Relaxed structures from a DFT study of an S vacancy near the interface of h-BN on monolayer MoS2

They can include metastable forms and reference structures, such as a clean host or a free molecule. Learned potentials proposed many of the starting structures, and made any amorphous part.

A reaction's end (B126HMo26N126S51, charge +1), relaxed in r2SCAN+rVV10:
330
Lattice="11.4384 0 0 0 19.8119 0 0 0 16.3476" pbc="T T T"
S 9.522 0.866 1.419
S 1.14 0.081 1.476
S 6.442 1.604 1.465
S 3.358 2.377 1.498
S 0.258 3.151 1.476
S 8.664 3.905 1.477
S 5.561 4.669 1.506
S 2.473 5.429 1.52
S 10.838 6.197 1.529
S 7.766 6.954 1.531
S 4.681 7.718 1.537
S 1.6 8.484 1.544
S 9.959 9.245 1.547
S 6.882 10.002 1.547
S 3.802 10.769 1.55
S 9.081 12.288 1.545
S 5.997 13.05 1.543
S 2.918 13.817 1.549
S 11.282 14.581 1.54
S 8.199 15.331 1.518
S 5.109 16.102 1.527
S 2.035 16.86 1.53
S 10.418 17.639 1.48
S 7.305 18.408 1.476
S 4.221 19.146 1.509
S 0.722 11.534 1.552
Mo 7.814 0.381 2.984
Mo 1.571 1.863 3.033
Mo 9.944 2.58 2.995
Mo 6.901 3.373 3.031
Mo 8.648 17.146 3.035
Mo 10.792 19.447 2.996
Mo 4.685 1.107 3.052
Mo 3.798 4.147 3.061
Mo 0.708 4.905 3.071
Mo 9.085 5.663 3.075
Mo 6.005 6.434 3.079
Mo 2.919 7.198 3.09
Mo 11.278 7.966 3.097
Mo 8.201 8.725 3.099
Mo 5.122 9.492 3.101
Mo 2.042 10.259 3.105
Mo 10.399 11.022 3.105
Mo 7.321 11.784 3.101
Mo 4.241 12.549 3.104
Mo 1.158 13.317 3.105
Mo 9.519 14.078 3.091
Mo 6.439 14.842 3.084
Mo 3.357 15.604 3.095
Mo 0.273 16.378 3.082
Mo 5.551 17.896 3.063
Mo 2.458 18.649 3.069
S 1.073 0.127 4.59
S 6.514 1.605 4.58
S 3.345 2.365 4.6
S 0.223 3.075 4.588
S 8.658 3.814 4.59
S 5.576 4.631 4.606
S 2.475 5.399 4.629
S 10.835 6.169 4.639
S 7.763 6.925 4.64
S 4.686 7.697 4.644
S 11.271 14.604 4.649
S 8.205 15.378 4.622
S 5.126 16.127 4.637
S 2.028 16.884 4.641
S 10.367 17.719 4.595
S 7.371 18.455 4.563
S 4.225 19.166 4.62
S 1.603 8.469 4.652
S 9.958 9.236 4.656
S 6.883 9.999 4.655
S 3.806 10.766 4.659
S 0.721 11.535 4.66
S 9.079 12.301 4.654
S 6.005 13.066 4.651
S 2.92 13.828 4.657
H 7.316 18.186 6.673
N 7.311 18.188 7.735
N 8.947 0.275 7.944
B 2.679 0.741 7.926
B 0.232 1.216 7.918
N 4.046 1.21 7.935
N 1.593 1.684 7.907
B 9.224 1.703 7.937
N 10.582 2.16 7.92
B 4.316 2.633 7.937
N 8.13 2.632 7.938
B 1.867 3.104 7.932
N 5.679 3.103 7.941
N 3.229 3.572 7.946
B 10.857 3.579 7.935
B 8.405 4.054 7.932
B 5.952 4.524 7.944
N 9.767 4.518 7.941
N 7.314 4.99 7.933
N 2.406 19.136 7.945
N 11.393 19.608 7.939
B 7.595 19.671 7.944
B 5.126 0.274 7.968
N 6.495 0.745 7.974
B 6.769 2.175 7.954
N 0.78 4.046 7.952
B 3.501 4.991 7.984
B 1.052 5.463 8.007
N 4.862 5.462 7.973
N 2.413 5.931 8.031
B 10.041 5.935 7.979
B 7.588 6.407 7.952
N 11.402 6.402 8.028
B 5.135 6.878 7.991
N 8.95 6.875 7.972
N 6.497 7.348 7.965
B 0.235 7.817 8.05
N 4.046 7.819 8.035
B 9.223 8.29 7.986
B 6.77 8.762 7.965
N 10.584 8.759 8.026
B 4.318 9.232 8.017
N 8.132 9.233 7.96
N 5.679 9.705 7.976
N 3.229 10.175 8.032
B 10.856 10.172 8.013
N 0.778 10.644 8.03
B 8.405 10.646 7.963
B 5.952 11.118 7.968
N 9.767 11.117 7.979
B 3.501 11.587 8
N 7.315 11.592 7.957
B 1.05 12.056 8
N 4.863 12.063 7.98
N 2.411 12.531 7.991
B 10.04 12.527 7.988
B 7.588 13.002 7.989
N 11.399 13.002 7.988
B 5.133 13.473 7.997
N 8.949 13.475 8.005
B 2.681 13.942 7.988
N 6.497 13.952 8.01
B 0.235 14.412 7.993
N 4.044 14.418 8.005
N 1.593 14.889 7.981
B 9.229 14.878 8.036
B 6.767 15.354 8.039
N 10.582 15.361 8.022
B 4.303 15.825 8.025
B 1.863 16.3 7.985
N 5.675 16.305 8.047
N 3.225 16.776 8.001
B 10.863 16.768 8.015
N 0.775 17.248 7.982
B 8.447 17.208 7.997
B 5.891 17.7 7.988
N 9.765 17.72 8.015
B 3.483 18.189 7.989
B 1.045 18.663 7.955
N 4.856 18.663 8.001
B 10.042 19.14 7.963
B 2.685 7.347 8.054
N 1.596 8.288 8.076
B 1.868 9.701 8.051
N 8.133 15.833 8.055
N 5.136 0.269 11.21
B 8.95 0.271 11.204
N 2.685 0.741 11.226
B 6.496 0.743 11.206
N 0.234 1.212 11.219
B 4.045 1.214 11.225
B 1.595 1.686 11.228
N 9.221 1.684 11.204
N 6.769 2.155 11.209
B 10.583 2.157 11.218
N 4.318 2.627 11.224
B 8.131 2.629 11.214
N 1.867 3.099 11.228
B 5.679 3.101 11.225
B 3.229 3.572 11.233
N 10.854 3.57 11.224
B 0.778 4.044 11.233
N 8.403 4.042 11.224
N 5.952 4.514 11.233
B 9.765 4.515 11.232
N 3.501 4.985 11.24
B 7.314 4.987 11.237
N 1.05 5.457 11.241
B 4.863 5.458 11.244
B 2.411 5.93 11.248
N 10.037 5.929 11.243
N 7.586 6.4 11.248
B 11.399 6.401 11.25
N 6.77 15.363 11.246
B 8.132 15.832 11.244
B 5.68 16.304 11.242
N 10.855 16.779 11.242
B 0.779 17.25 11.25
N 8.404 17.25 11.208
N 5.953 17.722 11.207
B 9.768 17.722 11.226
N 3.502 18.194 11.234
B 7.315 18.194 11.214
N 1.051 18.666 11.235
B 4.862 18.667 11.223
B 2.412 19.138 11.236
N 10.038 19.137 11.208
N 7.587 19.608 11.182
B 11.401 19.61 11.225
N 5.135 6.872 11.254
B 8.947 6.872 11.253
N 2.684 7.344 11.258
B 6.496 7.344 11.258
N 0.232 7.816 11.261
B 4.045 7.816 11.262
B 1.594 8.287 11.265
N 9.22 8.287 11.264
N 6.769 8.759 11.267
B 10.582 8.759 11.268
N 4.318 9.231 11.271
B 8.13 9.23 11.271
N 1.867 9.703 11.274
B 5.679 9.702 11.274
B 3.228 10.174 11.277
N 10.854 10.174 11.276
B 0.777 10.645 11.279
N 8.403 10.646 11.277
N 5.952 11.118 11.278
B 9.765 11.116 11.28
N 3.501 11.59 11.28
B 7.314 11.588 11.279
N 1.05 12.062 11.281
B 4.862 12.06 11.28
B 2.412 12.532 11.282
N 10.037 12.533 11.279
N 7.586 13.004 11.274
B 11.399 13.003 11.281
N 5.135 13.476 11.274
B 8.948 13.474 11.274
N 2.684 13.948 11.277
B 6.497 13.946 11.27
N 0.233 14.42 11.272
B 4.046 14.418 11.273
B 1.595 14.891 11.273
N 9.221 14.892 11.257
B 10.583 15.362 11.261
N 4.319 15.835 11.254
N 1.868 16.307 11.259
B 3.229 16.778 11.254
N 8.948 0.266 14.437
B 8.404 17.248 14.428
B 5.953 17.719 14.44
N 9.765 17.72 14.445
N 7.314 18.191 14.4
B 7.587 19.606 14.426
B 5.136 0.266 14.48
B 2.685 0.738 14.536
N 6.498 0.737 14.453
B 0.233 1.21 14.52
N 4.047 1.209 14.52
N 1.595 1.682 14.54
B 9.221 1.681 14.481
B 6.77 2.153 14.492
N 10.582 2.153 14.506
B 4.319 2.626 14.52
N 8.132 2.624 14.498
B 1.868 3.098 14.517
N 5.681 3.096 14.518
N 3.23 3.57 14.513
B 10.856 3.57 14.504
N 0.779 4.041 14.495
B 8.405 4.041 14.519
B 5.953 4.513 14.525
N 9.767 4.512 14.509
B 3.502 4.986 14.491
N 7.315 4.984 14.537
B 1.052 5.457 14.469
N 4.863 5.457 14.507
N 2.413 5.928 14.457
B 10.04 5.928 14.504
B 7.588 6.4 14.544
N 11.401 6.399 14.468
B 5.135 6.872 14.515
N 8.95 6.87 14.533
B 2.685 7.343 14.462
N 6.497 7.342 14.55
B 0.235 7.814 14.475
N 4.046 7.815 14.489
N 1.596 8.286 14.458
B 9.223 8.286 14.545
N 10.584 8.757 14.514
B 4.318 9.229 14.526
B 1.868 9.7 14.5
N 3.229 10.172 14.523
B 10.856 10.172 14.542
N 0.779 10.644 14.529
N 6.499 13.948 14.539
B 9.221 14.89 14.512
B 6.771 15.361 14.484
N 10.582 15.363 14.522
B 4.32 15.833 14.518
N 8.132 15.834 14.456
B 1.868 16.305 14.548
N 5.681 16.305 14.464
N 3.231 16.776 14.528
B 10.854 16.777 14.499
N 0.778 17.249 14.529
B 3.503 18.191 14.512
B 1.05 18.663 14.527
N 4.864 18.662 14.467
N 2.413 19.135 14.537
B 10.037 19.135 14.461
N 11.398 19.607 14.508
B 6.77 8.757 14.572
N 8.133 9.229 14.585
N 5.68 9.701 14.572
B 8.405 10.644 14.593
B 5.953 11.116 14.589
N 9.767 11.116 14.581
B 3.502 11.587 14.561
N 7.315 11.589 14.603
B 1.051 12.058 14.562
N 4.864 12.06 14.581
N 2.412 12.531 14.572
B 10.038 12.531 14.575
B 7.588 13.004 14.569
N 11.4 13.003 14.574
B 5.137 13.475 14.562
N 8.949 13.476 14.558
B 2.685 13.946 14.572
B 0.233 14.418 14.561
N 4.048 14.419 14.555
N 1.595 14.89 14.57

A reaction's end (B126HMo26N126S51, charge +1), relaxed in r2SCAN+rVV10:
330
Lattice="11.4384 0 0 0 19.8119 0 0 0 16.3476" pbc="T T T"
S 9.429 1.331 1.446
S 1.055 0.547 1.494
S 6.353 2.064 1.489
S 3.268 2.842 1.514
S 0.167 3.624 1.494
S 8.578 4.375 1.494
S 5.478 5.135 1.518
S 2.389 5.902 1.528
S 10.754 6.669 1.535
S 7.685 7.425 1.535
S 4.601 8.19 1.537
S 1.519 8.957 1.542
S 9.88 9.716 1.543
S 6.802 10.476 1.543
S 3.721 11.242 1.545
S 0.642 12.006 1.546
S 9.001 12.766 1.542
S 5.917 13.53 1.541
S 2.839 14.293 1.544
S 11.203 15.059 1.539
S 8.118 15.821 1.528
S 5.032 16.583 1.535
S 1.955 17.336 1.535
S 10.335 18.116 1.498
S 7.219 18.884 1.496
S 4.142 19.614 1.526
Mo 10.722 0.092 3.03
Mo 7.706 0.836 3.028
Mo 1.479 2.333 3.049
Mo 9.86 3.068 3.029
Mo 6.816 3.839 3.047
Mo 4.595 1.576 3.075
Mo 3.712 4.619 3.072
Mo 0.624 5.381 3.084
Mo 9 6.139 3.087
Mo 5.923 6.907 3.084
Mo 2.838 7.674 3.091
Mo 11.197 8.441 3.097
Mo 8.121 9.2 3.097
Mo 5.042 9.966 3.097
Mo 1.961 10.733 3.1
Mo 10.319 11.496 3.1
Mo 7.24 12.259 3.097
Mo 4.16 13.024 3.1
Mo 1.079 13.79 3.1
Mo 9.44 14.556 3.091
Mo 6.358 15.319 3.09
Mo 3.276 16.077 3.097
Mo 0.193 16.849 3.091
Mo 8.562 17.633 3.056
Mo 5.477 18.368 3.086
Mo 2.378 19.118 3.086
H 9.428 1.332 4.018
S 1.01 0.587 4.611
S 6.402 2.075 4.604
S 3.252 2.838 4.616
S 0.148 3.568 4.608
S 8.567 4.311 4.609
S 5.491 5.107 4.618
S 2.395 5.883 4.636
S 10.753 6.655 4.647
S 7.679 7.409 4.644
S 4.604 8.177 4.645
S 11.194 15.069 4.65
S 8.124 15.853 4.631
S 5.042 16.592 4.647
S 10.295 18.168 4.615
S 7.272 18.913 4.611
S 4.144 19.628 4.64
S 1.523 8.948 4.652
S 9.878 9.713 4.654
S 6.802 10.474 4.652
S 3.724 11.24 4.654
S 0.642 12.006 4.655
S 8.999 12.774 4.651
S 5.922 13.538 4.651
S 2.84 14.297 4.655
S 1.952 17.348 4.651
B 5.109 0.128 7.924
N 8.923 0.128 7.889
B 2.659 0.601 7.921
N 6.472 0.6 7.907
B 0.209 1.072 7.907
N 4.021 1.073 7.928
N 1.57 1.545 7.927
B 9.195 1.544 7.885
B 6.743 2.017 7.91
N 10.558 2.016 7.888
N 8.106 2.488 7.887
N 5.654 2.96 7.939
B 10.831 3.432 7.936
B 8.378 3.904 7.914
N 9.741 4.375 7.93
N 7.288 4.847 7.929
B 7.561 6.262 7.941
N 8.923 6.733 7.937
B 9.196 8.149 7.946
N 8.106 9.092 7.935
N 3.204 16.638 7.941
N 0.751 17.11 7.945
B 3.476 18.053 7.926
B 1.025 18.524 7.919
N 4.838 18.525 7.932
N 2.387 18.997 7.902
B 10.012 18.996 7.924
B 7.561 19.467 7.923
N 11.374 19.468 7.905
B 4.292 2.489 7.96
B 1.843 2.96 7.977
N 3.204 3.432 8.002
N 0.753 3.903 7.986
B 5.926 4.376 7.96
B 3.475 4.847 8.029
B 1.026 5.318 8.024
N 4.837 5.318 8.006
B 10.014 5.79 7.96
N 11.375 6.26 8.005
B 5.109 6.734 7.998
B 2.659 7.204 8.039
N 6.471 7.205 7.955
B 0.208 7.676 8.002
N 4.02 7.676 8.018
N 1.569 8.147 8.021
B 6.744 8.62 7.95
N 10.558 8.619 7.964
B 4.292 9.091 7.989
B 1.842 9.562 7.993
N 5.654 9.563 7.962
N 3.203 10.034 7.982
B 10.829 10.035 7.971
N 0.753 10.507 7.973
B 8.378 10.508 7.967
B 5.928 10.979 7.978
N 9.74 10.98 7.975
B 3.476 11.45 7.974
N 7.29 11.451 7.989
B 1.024 11.922 7.977
N 4.838 11.922 7.982
N 2.387 12.394 7.966
B 10.012 12.395 8.01
B 7.562 12.866 8.032
N 11.373 12.866 7.997
B 5.112 13.337 8.006
N 8.923 13.338 8.046
B 2.659 13.809 7.973
N 6.473 13.809 8.042
B 0.207 14.281 8.002
N 4.022 14.28 7.986
N 1.569 14.752 7.971
B 6.745 15.223 8.044
N 10.556 15.224 8.028
B 4.294 15.694 7.982
B 1.842 16.166 7.954
N 5.656 16.166 8.009
B 10.828 16.638 7.989
B 8.378 17.109 8.007
B 5.927 17.581 7.975
N 9.739 17.582 7.976
N 7.289 18.053 7.971
N 2.386 5.789 8.054
B 9.195 14.752 8.052
N 8.106 15.696 8.056
N 5.111 0.13 11.227
B 8.923 0.13 11.219
N 2.659 0.601 11.227
B 6.472 0.601 11.222
N 0.208 1.073 11.219
B 4.021 1.073 11.227
B 1.57 1.545 11.224
N 9.195 1.545 11.213
N 6.745 2.016 11.22
B 10.557 2.017 11.217
N 4.293 2.488 11.227
B 8.106 2.488 11.218
N 1.842 2.96 11.227
B 5.655 2.96 11.226
B 3.204 3.432 11.231
N 10.829 3.431 11.222
B 0.753 3.904 11.229
N 8.378 3.903 11.224
N 5.928 4.375 11.233
B 9.74 4.375 11.229
N 3.476 4.846 11.239
B 7.289 4.847 11.234
N 1.025 5.318 11.24
B 4.838 5.319 11.242
B 2.387 5.79 11.245
N 10.012 5.79 11.241
N 7.561 6.262 11.245
B 11.374 6.262 11.246
B 8.923 6.734 11.248
B 3.204 16.639 11.25
N 10.83 16.64 11.245
B 0.753 17.111 11.243
N 8.378 17.111 11.239
N 5.927 17.583 11.24
B 9.74 17.583 11.236
N 3.476 18.055 11.24
B 7.289 18.054 11.233
N 1.025 18.526 11.233
B 4.838 18.526 11.236
B 2.387 18.998 11.233
N 10.013 18.998 11.224
N 7.562 19.47 11.222
B 11.374 19.47 11.224
N 5.11 6.734 11.251
N 2.659 7.205 11.255
B 6.472 7.205 11.253
N 0.208 7.677 11.257
B 4.021 7.677 11.258
B 1.57 8.149 11.261
N 9.195 8.149 11.259
N 6.744 8.62 11.262
B 10.557 8.62 11.262
N 4.293 9.092 11.266
B 8.106 9.092 11.264
N 1.842 9.564 11.268
B 5.655 9.564 11.267
B 3.204 10.036 11.269
N 10.83 10.035 11.269
B 0.753 10.507 11.27
N 8.378 10.507 11.269
N 5.927 10.979 11.27
B 9.74 10.979 11.269
N 3.476 11.451 11.271
B 7.289 11.451 11.269
N 1.025 11.922 11.271
B 4.838 11.922 11.27
B 2.387 12.394 11.27
N 10.012 12.394 11.269
N 7.561 12.866 11.268
B 11.374 12.865 11.268
N 5.11 13.337 11.268
B 8.923 13.337 11.265
N 2.659 13.809 11.267
B 6.472 13.809 11.264
N 0.208 14.281 11.263
B 4.021 14.281 11.264
B 1.57 14.752 11.261
N 9.195 14.752 11.258
N 6.744 15.224 11.256
B 10.557 15.224 11.255
N 4.293 15.696 11.256
B 8.106 15.696 11.251
N 1.842 16.168 11.252
B 5.655 16.167 11.251
N 2.388 5.788 14.442
N 8.107 15.693 14.446
B 5.111 0.127 14.535
N 8.923 0.127 14.511
B 2.66 0.6 14.539
N 6.473 0.599 14.527
B 0.209 1.071 14.519
N 4.022 1.072 14.534
N 1.571 1.544 14.516
B 9.196 1.542 14.515
B 6.745 2.014 14.521
N 10.559 2.014 14.51
B 4.293 2.487 14.497
N 8.107 2.486 14.528
B 1.844 2.959 14.473
N 5.655 2.958 14.51
N 3.205 3.43 14.461
B 10.832 3.43 14.491
N 0.755 3.901 14.462
B 8.38 3.902 14.525
B 5.927 4.374 14.504
N 9.742 4.372 14.515
B 3.477 4.846 14.451
N 7.289 4.845 14.535
B 1.027 5.317 14.457
N 4.838 5.317 14.477
B 10.015 5.788 14.522
N 11.376 6.259 14.494
B 5.11 6.732 14.508
B 2.66 7.203 14.478
B 0.21 7.674 14.52
N 4.021 7.674 14.504
N 1.571 8.146 14.509
B 4.294 9.089 14.546
B 1.843 9.561 14.547
B 10.013 12.393 14.531
B 7.563 12.864 14.506
N 11.375 12.865 14.544
B 5.113 13.335 14.532
N 8.924 13.336 14.489
N 6.474 13.807 14.491
B 0.208 14.279 14.528
N 4.023 14.279 14.548
B 9.196 14.75 14.467
B 6.746 15.221 14.471
N 10.557 15.222 14.489
B 4.295 15.693 14.536
N 5.657 16.165 14.498
B 10.829 16.636 14.503
N 0.752 17.109 14.549
B 8.379 17.107 14.464
B 5.928 17.579 14.505
N 9.74 17.58 14.485
N 7.29 18.051 14.485
N 4.839 18.523 14.546
B 10.012 18.994 14.508
B 7.562 19.466 14.505
N 11.374 19.468 14.537
B 7.562 6.26 14.552
N 8.925 6.73 14.565
N 6.472 7.203 14.557
B 9.197 8.146 14.578
B 6.745 8.618 14.577
N 10.559 8.617 14.567
N 8.107 9.09 14.597
N 5.656 9.562 14.574
N 3.205 10.033 14.56
B 10.831 10.034 14.569
N 0.754 10.505 14.57
B 8.38 10.506 14.573
B 5.929 10.977 14.563
N 9.741 10.978 14.567
B 3.478 11.448 14.57
N 7.291 11.45 14.553
B 1.026 11.921 14.567
N 4.84 11.921 14.562
N 2.388 12.392 14.578
B 2.661 13.807 14.563
N 1.57 14.751 14.558
B 1.843 16.165 14.558
N 3.205 16.637 14.567
B 3.477 18.052 14.562
B 1.025 18.523 14.552
N 2.388 18.996 14.572

A reaction's end (B126HMo26N126S51, charge +1), relaxed in r2SCAN+rVV10:
330
Lattice="11.4384 0 0 0 19.8119 0 0 0 16.3476" pbc="T T T"
S 9.277 1.101 1.417
S 0.907 0.317 1.469
S 6.203 1.831 1.467
S 3.122 2.609 1.498
S 0.019 3.386 1.476
S 8.426 4.136 1.477
S 5.323 4.899 1.508
S 2.234 5.663 1.522
S 10.599 6.429 1.531
S 7.529 7.184 1.532
S 4.443 7.949 1.538
S 1.361 8.715 1.545
S 9.721 9.474 1.546
S 6.644 10.232 1.547
S 3.563 10.999 1.55
S 0.483 11.761 1.549
S 8.84 12.517 1.541
S 5.756 13.281 1.542
S 2.681 14.047 1.545
S 11.044 14.807 1.53
S 7.952 15.565 1.513
S 4.873 16.338 1.527
S 1.804 17.093 1.522
S 10.176 17.874 1.476
S 7.06 18.643 1.471
S 3.988 19.377 1.51
Mo 7.573 0.602 2.988
Mo 1.334 2.097 3.031
Mo 9.708 2.811 2.995
Mo 6.663 3.602 3.031
Mo 8.395 17.383 3.028
Mo 10.556 19.69 2.985
Mo 4.446 1.338 3.054
Mo 3.56 4.379 3.063
Mo 0.469 5.138 3.072
Mo 8.847 5.894 3.076
Mo 5.768 6.665 3.081
Mo 2.68 7.43 3.091
Mo 11.039 8.198 3.098
Mo 7.964 8.956 3.099
Mo 4.884 9.723 3.101
Mo 1.802 10.49 3.105
Mo 10.16 11.253 3.102
Mo 7.081 12.015 3.099
Mo 4.001 12.78 3.103
Mo 0.919 13.547 3.1
Mo 9.279 14.311 3.083
Mo 6.198 15.074 3.084
Mo 3.121 15.836 3.091
Mo 0.041 16.603 3.068
Mo 5.319 18.131 3.068
Mo 2.221 18.881 3.065
S 0.835 0.361 4.585
S 6.275 1.831 4.58
S 3.106 2.596 4.601
S 11.424 3.307 4.588
S 8.421 4.043 4.589
S 5.339 4.86 4.608
S 2.236 5.632 4.63
S 10.597 6.402 4.64
S 7.527 7.156 4.641
S 4.448 7.929 4.645
S 8.84 12.534 4.649
S 5.764 13.297 4.649
S 11.032 14.835 4.64
S 7.964 15.613 4.615
S 4.888 16.36 4.637
S 1.792 17.115 4.633
S 10.128 17.949 4.564
S 7.134 18.689 4.584
S 3.987 19.395 4.621
S 1.363 8.701 4.654
S 9.72 9.468 4.656
S 6.646 10.231 4.655
S 3.566 10.998 4.658
S 0.481 11.765 4.657
S 2.681 14.059 4.653
H 9.834 17.648 6.662
N 9.822 17.651 7.723
B 5.192 0.205 7.936
N 9.008 0.21 7.932
B 2.745 0.681 7.924
N 6.558 0.674 7.931
N 4.107 1.148 7.919
B 0.299 1.166 7.939
N 1.658 1.624 7.93
B 9.282 1.64 7.926
B 6.829 2.097 7.922
N 10.644 2.096 7.925
B 4.38 2.568 7.94
N 8.192 2.568 7.915
N 5.742 3.036 7.934
B 10.919 3.518 7.935
B 8.465 3.988 7.922
N 9.828 4.454 7.928
N 7.376 4.926 7.94
N 2.468 19.072 7.931
B 10.108 19.135 7.928
B 1.932 3.044 7.954
N 3.293 3.51 7.971
N 0.842 3.982 7.964
B 6.014 4.455 7.961
B 3.565 4.926 8.015
B 1.115 5.399 8.008
N 4.926 5.396 8.013
N 2.476 5.867 8.05
B 10.102 5.871 7.957
N 0.025 6.339 8.001
B 7.649 6.342 7.959
B 5.198 6.811 8.027
N 9.011 6.812 7.951
N 6.559 7.283 7.992
B 0.298 7.754 8.013
B 9.284 8.226 7.958
B 6.832 8.697 7.98
N 10.646 8.696 7.977
B 4.381 9.166 8.031
N 8.194 9.169 7.95
B 1.931 9.636 8.026
N 5.742 9.639 7.998
N 3.292 10.109 8.025
B 10.919 10.109 7.978
N 0.842 10.58 7.996
B 8.466 10.582 7.958
B 6.014 11.052 7.982
N 9.829 11.056 7.963
B 3.564 11.52 7.995
N 7.377 11.528 7.971
B 1.115 11.991 7.993
N 4.925 11.996 7.985
N 2.475 12.466 7.985
B 10.101 12.466 7.996
N 0.024 12.939 8.006
B 7.647 12.938 8.005
B 5.195 13.406 7.997
N 9.011 13.416 8.02
B 2.749 13.876 7.988
N 6.558 13.883 8.025
B 0.304 14.342 8.027
N 4.108 14.353 7.989
N 1.657 14.825 8.005
B 9.28 14.818 8.045
B 6.817 15.29 8.049
N 10.646 15.296 8.047
B 4.377 15.764 7.998
B 1.939 16.232 7.998
N 5.739 16.241 8.028
N 3.29 16.712 7.98
B 10.96 16.672 7.983
N 0.84 17.183 7.994
B 8.404 17.164 7.988
B 5.997 17.653 8.008
B 3.559 18.127 7.956
N 7.369 18.128 8.004
B 1.116 18.604 7.957
N 4.92 18.6 7.962
N 0.021 19.55 7.955
B 7.639 19.55 7.951
B 2.748 7.282 8.061
N 4.109 7.753 8.061
N 1.659 8.223 8.051
N 8.188 15.77 8.061
N 5.199 0.206 11.223
B 9.011 0.209 11.2
N 2.748 0.678 11.225
B 6.56 0.68 11.217
N 0.297 1.149 11.208
B 4.11 1.151 11.228
B 1.659 1.623 11.223
N 9.284 1.621 11.2
N 6.833 2.093 11.214
B 10.646 2.095 11.212
N 4.382 2.565 11.227
B 8.194 2.567 11.215
N 1.931 3.036 11.227
B 5.743 3.038 11.227
B 3.293 3.51 11.234
N 10.918 3.508 11.222
B 0.841 3.981 11.232
N 8.467 3.98 11.224
N 6.016 4.451 11.233
B 9.828 4.453 11.231
N 3.565 4.923 11.241
B 7.377 4.924 11.237
N 1.113 5.394 11.243
B 4.926 5.396 11.244
B 2.475 5.867 11.249
N 10.1 5.866 11.244
N 7.65 6.338 11.248
N 9.284 14.829 11.245
B 10.646 15.298 11.245
B 8.194 15.77 11.24
N 1.931 16.245 11.248
N 10.919 16.716 11.211
B 0.844 17.188 11.231
N 8.468 17.188 11.204
N 6.016 17.66 11.23
B 9.829 17.659 11.213
N 3.565 18.132 11.239
B 7.377 18.133 11.218
N 1.114 18.603 11.216
B 4.927 18.604 11.236
B 2.477 19.076 11.232
N 10.102 19.074 11.181
B 0.027 19.548 11.207
N 7.65 19.547 11.201
B 0.024 6.338 11.251
N 5.199 6.81 11.254
B 9.011 6.81 11.254
N 2.747 7.282 11.26
B 6.56 7.282 11.258
N 0.296 7.753 11.263
B 4.109 7.753 11.264
B 1.658 8.225 11.268
N 9.284 8.225 11.265
N 6.833 8.697 11.268
B 10.645 8.696 11.27
N 4.382 9.169 11.272
B 8.194 9.168 11.272
N 1.93 9.64 11.276
B 5.743 9.639 11.275
B 3.292 10.111 11.279
N 10.918 10.112 11.277
B 0.841 10.582 11.28
N 8.467 10.583 11.277
N 6.016 11.056 11.279
B 9.829 11.054 11.279
N 3.565 11.527 11.282
B 7.377 11.525 11.279
N 1.114 11.999 11.28
B 4.926 11.998 11.282
B 2.476 12.469 11.282
N 10.101 12.47 11.274
B 0.025 12.94 11.275
N 7.65 12.942 11.272
N 5.199 13.414 11.276
B 9.012 13.411 11.269
N 2.748 13.886 11.274
B 6.56 13.884 11.271
N 0.297 14.357 11.259
B 4.11 14.357 11.274
B 1.659 14.828 11.265
N 6.833 15.301 11.251
N 4.382 15.773 11.26
B 5.744 16.244 11.252
B 3.294 16.716 11.254
N 9.012 0.203 14.444
N 2.478 5.866 14.444
N 8.197 15.771 14.437
B 8.468 17.185 14.421
N 9.83 17.657 14.412
N 7.379 18.128 14.432
B 10.102 19.073 14.443
B 5.201 0.204 14.52
B 2.749 0.677 14.539
N 6.563 0.675 14.493
B 0.298 1.148 14.503
N 4.111 1.148 14.539
N 1.66 1.62 14.524
B 9.285 1.619 14.485
B 6.834 2.092 14.505
N 10.647 2.091 14.498
B 4.383 2.565 14.511
N 8.196 2.563 14.506
B 1.933 3.037 14.499
N 5.745 3.036 14.507
N 3.295 3.508 14.486
B 10.921 3.507 14.505
N 0.844 3.979 14.487
B 8.469 3.979 14.52
N 9.831 4.45 14.521
B 6.017 4.452 14.496
B 3.567 4.924 14.459
N 7.379 4.922 14.519
B 1.117 5.395 14.474
N 4.928 5.395 14.463
B 10.104 5.866 14.528
N 0.027 6.337 14.5
B 7.651 6.338 14.534
B 5.2 6.81 14.48
B 2.75 7.281 14.46
N 6.561 7.281 14.522
B 0.299 7.752 14.517
N 4.111 7.753 14.466
N 1.66 8.223 14.488
B 4.383 9.166 14.515
B 1.933 9.638 14.528
N 3.294 10.11 14.532
B 7.652 12.941 14.549
N 9.014 13.414 14.526
N 6.563 13.885 14.53
B 0.297 14.357 14.528
N 1.659 14.829 14.547
B 9.286 14.828 14.474
B 6.835 15.299 14.485
N 10.647 15.3 14.47
B 4.384 15.771 14.539
B 1.932 16.243 14.533
N 5.746 16.242 14.495
N 3.294 16.715 14.546
B 10.919 16.714 14.456
N 0.841 17.186 14.495
B 6.018 17.657 14.481
B 3.567 18.13 14.541
B 1.114 18.601 14.508
N 4.929 18.601 14.521
N 2.476 19.073 14.544
N 0.024 19.544 14.481
B 7.651 19.544 14.454
N 9.014 6.808 14.555
B 9.286 8.223 14.575
B 6.834 8.695 14.557
N 10.648 8.695 14.566
N 8.196 9.167 14.594
N 5.744 9.639 14.552
B 10.92 10.11 14.579
N 0.843 10.582 14.565
B 8.469 10.582 14.597
B 6.017 11.054 14.575
N 9.831 11.055 14.596
B 3.566 11.525 14.567
N 7.379 11.527 14.587
B 1.115 11.997 14.572
N 4.928 11.998 14.576
N 2.477 12.469 14.579
B 10.103 12.47 14.563
N 0.026 12.942 14.559
B 5.201 13.413 14.562
B 2.749 13.884 14.571
N 4.112 14.357 14.565
